Relaxed surfaces of Tl2Sc5LuTe10 (C2/m)

Miller indices refer to the conventional cell with roughly a = 23.3 Å, b = 4.2 Å, c = 25.9 Å, beta = 107.8°. A slab's termination, or an adsorbate's site, needn't be the most stable one. Unless it was free, the lattice is the bulk crystal's, which may come from another functional.

A (100) slab (2 Lu, 10 Sc, 20 Te and 4 Tl atoms), relaxed in r2SCAN with the first 16 atoms held:
36
Lattice="4.1939 0 0 0 25.7648 0 0 0 27.4832" pbc="T T F"
Te 0 14.436 11.467
Te 0 24.173 11.968
Sc 0 1.178 12.73
Te 2.097 11.198 12.823
Te 2.097 20.877 13.462
Te 0 3.993 13.582
Sc 2.097 13.977 13.563
Sc 2.097 5.982 13.742
Sc 0 18.865 13.742
Te 0 7.972 13.901
Sc 2.097 23.752 13.921
Te 2.097 16.853 14.021
Te 2.097 0.766 14.661
Sc 0 10.787 14.754
Te 0 13.556 15.516
Te 0 23.293 16.016
Te 0 25.702 7.372
Te 0 3.879 7.604
Sc 2.097 1.87 7.833
Tl 2.097 23.826 9.03
Lu 0 4.257 10.491
Te 2.097 1.949 10.715
Te 2.097 6.33 10.786
Te 0 18.468 10.799
Tl 0 9.117 10.876
Sc 2.097 16.6 11.258
Sc 2.097 21.129 16.225
Tl 0 2.847 16.607
Te 2.097 5.635 16.697
Te 0 19.262 16.684
Te 2.097 10.016 16.768
Lu 0 7.708 16.993
Tl 2.097 13.903 18.453
Sc 2.097 10.095 19.65
Te 0 8.085 19.879
Te 0 12.027 20.111

A (201) slab (4 Lu, 20 Sc, 40 Te and 8 Tl atoms), relaxed in r2SCAN with the first 37 atoms held:
72
Lattice="4.1939 0 0 2.0969 31.2509 0 0 0 33.5153" pbc="T T F"
Lu 4.194 21.339 12.315
Sc 2.097 14.262 13.221
Sc 4.194 17.667 13.24
Te 2.097 23.206 13.228
Te 2.097 28.899 13.268
Sc 4.194 30.857 13.843
Tl 2.097 4.154 14.037
Te 4.194 8.96 14.171
Tl 4.194 26.081 14.172
Te 4.194 1.617 14.315
Sc 2.097 10.875 14.572
Te 2.097 16.597 14.899
Te 4.194 13.089 15.017
Te 4.194 19.996 15.037
Sc 2.097 21.8 15.892
Te 4.194 23.603 16.747
Te 4.194 30.51 16.768
Te 2.097 27.002 16.885
Sc 4.194 1.473 17.212
Te 2.097 10.731 17.47
Te 2.097 3.388 17.614
Tl 4.194 17.518 17.613
Tl 4.194 8.194 17.748
Sc 4.194 12.743 17.942
Te 2.097 14.7 18.517
Sc 4.194 25.932 18.544
Te 2.097 20.393 18.557
Sc 2.097 29.337 18.563
Lu 4.194 22.26 19.469
Te 4.194 0.612 20.013
Te 2.097 24.477 20.139
Te 4.194 28.25 20.24
Sc 2.097 2.592 20.466
Te 2.097 8.184 20.692
Te 4.194 11.957 20.793
Te 4.194 4.572 20.919
Lu 2.097 14.174 21.463
Te 4.194 6.507 7.532
Te 2.097 2.782 7.72
Te 4.194 18.453 7.812
Sc 2.097 8.554 8.298
Te 4.194 10.45 8.475
Tl 2.097 16.04 8.758
Sc 2.097 20.052 8.918
Sc 2.097 5.265 9.238
Te 4.194 22.067 9.408
Sc 4.194 2.023 9.467
Te 4.194 27.446 9.514
Tl 2.097 24.812 10.087
Lu 2.097 29.232 10.423
Te 2.097 0.238 10.741
Te 2.097 7.709 10.968
Te 4.194 4.276 11.067
Sc 4.194 9.751 11.352
Te 4.194 15.395 11.521
Te 2.097 19.128 11.617
Te 2.097 11.742 11.76
Te 4.194 16.239 21.958
Te 4.194 21.62 22.367
Sc 4.194 7.167 22.476
Sc 2.097 10.52 22.513
Sc 2.097 23.59 22.869
Tl 2.097 27.607 23.143
Te 2.097 1.874 23.31
Tl 2.097 18.496 23.273
Sc 4.194 3.811 23.587
Te 4.194 25.241 23.957
Te 4.194 9.485 24.119
Te 2.097 5.844 24.227
Te 2.097 13.059 24.194
Sc 4.194 15.134 24.641
Te 2.097 16.63 25.822

A (10-1) slab (4 Lu, 20 Sc, 40 Te and 8 Tl atoms), relaxed in r2SCAN:
72
Lattice="4.1939 0 0 0 29.1261 0 0 0 35.4424" pbc="T T F"
Te 0 15.174 7.341
Te 0 0.58 8.136
Tl 2.097 26.843 8.619
Sc 2.097 15.742 8.999
Tl 0 7.492 9.211
Sc 2.097 1.394 9.83
Te 2.097 20.934 10.668
Te 0 17.175 10.787
Te 0 24.97 10.831
Te 0 10.101 10.959
Te 2.097 13.603 10.959
Te 2.097 6.323 11.399
Te 0 2.757 11.539
Te 2.097 28.316 11.546
Sc 0 19.702 12.235
Lu 2.097 23.394 12.233
Sc 2.097 9.027 12.606
Sc 0 12.596 12.68
Sc 2.097 16.019 12.673
Sc 0 26.937 13.038
Sc 0 5.26 13.191
Lu 2.097 1.472 13.548
Te 2.097 18.578 14.012
Te 0 22.082 14.102
Te 2.097 11.371 14.339
Te 0 14.93 14.364
Te 2.097 25.592 14.446
Te 0 7.861 14.518
Te 2.097 4.123 14.871
Te 0 0.05 15.052
Sc 2.097 23.056 16.004
Sc 2.097 9.2 16.248
Tl 0 17.793 16.361
Te 2.097 20.7 17.617
Te 0 24.287 17.571
Tl 2.097 27.097 17.574
Te 0 10.396 17.826
Tl 0 3.999 17.869
Te 2.097 6.81 17.871
Tl 2.097 13.304 19.081
Sc 0 21.897 19.194
Sc 0 8.041 19.439
Te 2.097 1.92 20.39
Te 0 26.974 20.571
Te 2.097 23.235 20.924
Te 0 5.504 20.997
Te 2.097 16.167 21.079
Te 0 19.726 21.103
Te 2.097 9.014 21.34
Te 0 12.518 21.43
Lu 0 0.498 21.895
Sc 2.097 25.837 22.251
Sc 2.097 4.16 22.404
Sc 0 15.077 22.77
Sc 2.097 18.5 22.763
Sc 0 22.07 22.837
Lu 0 7.703 23.21
Sc 2.097 11.395 23.207
Te 0 2.78 23.896
Te 2.097 28.34 23.904
Te 0 24.774 24.043
Te 0 17.494 24.483
Te 2.097 20.996 24.484
Te 2.097 6.126 24.611
Te 2.097 13.922 24.656
Te 0 10.162 24.774
Sc 0 0.576 25.612
Tl 2.097 23.604 26.231
Sc 0 15.355 26.443
Tl 0 4.254 26.823
Te 2.097 1.39 27.306
Te 2.097 15.923 28.101

A (20-1) slab (2 Lu, 10 Sc, 20 Te and 4 Tl atoms), relaxed in r2SCAN with the first 17 atoms held:
36
Lattice="4.1939 0 0 2.0969 24.9211 0 0 0 29.405" pbc="T T F"
Sc 2.097 15.237 12.097
Tl 4.194 0.042 12.321
Te 4.194 13.385 12.841
Te 2.097 20.173 13.015
Sc 4.194 10.484 13.33
Te 4.194 7.665 13.881
Lu 4.194 18.176 14.188
Te 4.194 23.445 14.372
Te 2.097 16.238 14.939
Te 2.097 10.976 15.242
Te 4.194 2.149 15.311
Sc 2.097 21.733 15.528
Sc 2.097 8.158 15.817
Sc 2.097 0.554 16.445
Tl 4.194 13.593 16.409
Te 4.194 19.982 16.575
Te 2.097 5.379 16.687
Te 4.194 10.703 7.521
Tl 4.194 17.134 8.115
Sc 2.097 9.002 8.61
Te 4.194 7.051 9.026
Te 2.097 19.868 8.973
Te 2.097 14.318 9.294
Lu 4.194 12.321 9.949
Sc 4.194 19.83 10.879
Te 2.097 10.319 11.173
Te 4.194 17.074 11.346
Tl 2.097 6.173 11.374
Te 2.097 23.621 17.728
Sc 4.194 3.707 17.895
Te 4.194 8.723 17.924
Te 2.097 2.04 18.989
Sc 2.097 6.848 19.051
Sc 4.194 24.215 19.941
Te 4.194 5.406 20.296
Te 2.097 24.037 21.678
